Relaxed point defects in TiCd14Te16 (P-42m)

Each is one defect in a periodic cell, named by the atoms that it adds and removes. Nearby atoms may have rearranged, and its site needn't be the most stable one. Unless it was free, the lattice is the bulk crystal's, which may come from another functional.

One interstitial Ag atom (AgCd28Te32Ti2, net moment 1 μB), relaxed in r2SCAN+rVV10 with the lattice free:
63
Lattice="-6.4871 -6.4871 0 -6.4953 6.4953 0.0002 19.4739 -0.0126 -25.7217" pbc="T T T"
Ti 6.49 -0.005 -25.675
Te 8.167 1.672 -24.442
Te 11.3 4.805 -24.442
Te 11.435 -1.555 -24.267
Te 14.527 1.537 -24.267
Cd 13.084 -3.326 -22.698
Cd 16.298 -0.112 -22.698
Cd 9.665 0.094 -22.698
Cd 12.878 3.307 -22.698
Te 8.133 -1.648 -21.089
Te 4.847 1.638 -21.088
Te 11.341 1.631 -21.027
Te 8.126 4.846 -21.027
Cd 6.49 -0.005 -19.484
Cd 9.737 -3.253 -19.414
Cd 12.981 -0.009 -19.431
Cd 9.734 3.239 -19.366
Te 8.115 -4.876 -17.782
Te 4.891 -1.604 -17.784
Te 11.361 -1.63 -17.782
Te 8.089 1.594 -17.784
Cd 6.499 -3.242 -16.148
Cd 3.254 0.004 -16.148
Cd 9.727 -0.014 -16.148
Cd 6.481 3.231 -16.148
Te 4.868 -4.871 -14.522
Te 1.625 -1.627 -14.522
Te 8.113 -1.628 -14.493
Te 4.867 1.618 -14.493
Cd 3.247 -3.249 -12.884
Cd -0.001 -0.001 -12.891
Cd 6.49 -0.005 -12.852
Cd 3.243 3.242 -12.861
Te 1.634 -4.862 -11.227
Te -1.616 -1.616 -11.236
Te 4.86 -1.636 -11.227
Te 1.614 1.614 -11.236
Cd 0.01 -3.232 -9.596
Cd -3.231 0.01 -9.596
Cd 3.23 -0.013 -9.596
Cd -0.012 3.229 -9.596
Te -1.615 -4.874 -7.981
Te -4.875 -1.614 -7.981
Te 1.603 -1.605 -7.93
Te -1.605 1.603 -7.93
Cd -3.245 -3.244 -6.372
Cd -6.493 0.003 -6.334
Cd -3.249 3.247 -6.344
Cd -0.001 -0.001 -6.232
Te -1.661 -1.662 -4.663
Te -4.869 1.626 -4.701
Te 1.659 1.659 -4.663
Te -1.628 4.867 -4.701
Cd -6.47 -3.19 -3.045
Cd -9.684 0.026 -3.044
Cd -3.299 -0.02 -3.045
Cd -6.515 3.195 -3.044
Te -1.576 1.574 -1.474
Te -4.923 4.921 -1.475
Te -4.878 -1.611 -1.3
Te -8.109 1.62 -1.299
Ti -6.493 0.004 -0.026
Ag -3.25 3.248 -0.009
